Ba6ZrSe6S2 (I4/mmm)

Ba6ZrSe6S2 was derived from Ba6ZrS8 (Fm-3m; itself a constructed crystal) by replacing 75% of the S by Se in an ordered pattern.

r2SCAN: meta-GGA DFT (our DFT code), gave the structure
HSE06: hybrid DFT (our DFT code), at the r2SCAN geometry
PBEsol: plane-wave DFT (our DFT code), relaxed for itself

Computing times, on virtual CPUs of a shared AMD EPYC server
Method | k-points | One run
r2SCAN (our DFT code) | 4×4×4 | 68 s on 2 CPUs
PBEsol (our DFT code) | 4×4×4 | 48 s on 1 CPU
revTPSS (VASP) | 4×4×4 | not given
HSE06 (our DFT code) | 2×2×2 | 44 s on 2 CPUs
HSE06+BSE (VASP) | 4×4×4 | not given
One run is the wall time to compute the 15-atom cell from scratch, at fixed geometry with those k-points, plus any analysis of its bands, orbitals and charges, which differs between methods. The time of a method with +BSE in its name includes its semilocal bands and screening, but not the run whose gap it borrows.

The formation energy's elemental references include the S8 molecule.

Band gap (eV): r2SCAN gives 2.32, HSE06 gives 2.80, PBEsol gives 1.84
Formation energy (eV/atom): r2SCAN gives −2.231, PBEsol gives −1.936
Volume per atom (Å³): r2SCAN gives 36.11, PBEsol gives 34.59
Mean static permittivity: r2SCAN gives 13.6, PBEsol gives 14.8
Bulk modulus (GPa): PBEsol gives 39
Harmonic-mean electron mass (m_e): r2SCAN gives 0.655, PBEsol gives 0.567

In r2SCAN the gap is direct; the valence edge is mainly Se p; the conduction edge is mainly Ba d and Zr d. Excitons were added by the Bethe-Salpeter equation (HSE06+BSE, in VASP), on r2SCAN bands moved rigidly to the gap of HSE06. In tests, such excitons' binding energies lay 10 to 90% above those of published calculations. The ions are held still. In a polar crystal their screening weakens the real binding, at times severalfold if it is well under 1 eV. HSE06's gap is often 1 to 3 eV too narrow in a wide-gap crystal, and about 1 eV in a thin film, which puts the excitons too low by as much, and an index up to 15% too high. In HSE06+BSE, the lowest direct exciton's binding energy is 0.49 eV and the lowest bright exciton's energy is 2.31 eV. The binding energy counts from the smallest direct gap, and that exciton is bright.

At 0 K, r2SCAN finds no imaginary vibration at the zone centre. Its r2SCAN energy of mixing from Ba6ZrS8 and Ba6ZrSe8 in the Fm-3m structure is +8 meV/atom.

The crystal is tetragonal, I4/mmm (No. 139), with a = 9.123 Å, c = 13.017 Å. Its sites are Se 4d (0, 1/2, 1/4), 8h (0.215, 0.215, 0); S 4e (0, 0, 0.2019); Zr 2a (0, 0, 0); Ba 8f (1/4, 1/4, 1/4), 4c (0, 1/2, 0). Zr has 2 S at 2.63 and 4 Se at 2.78 Å.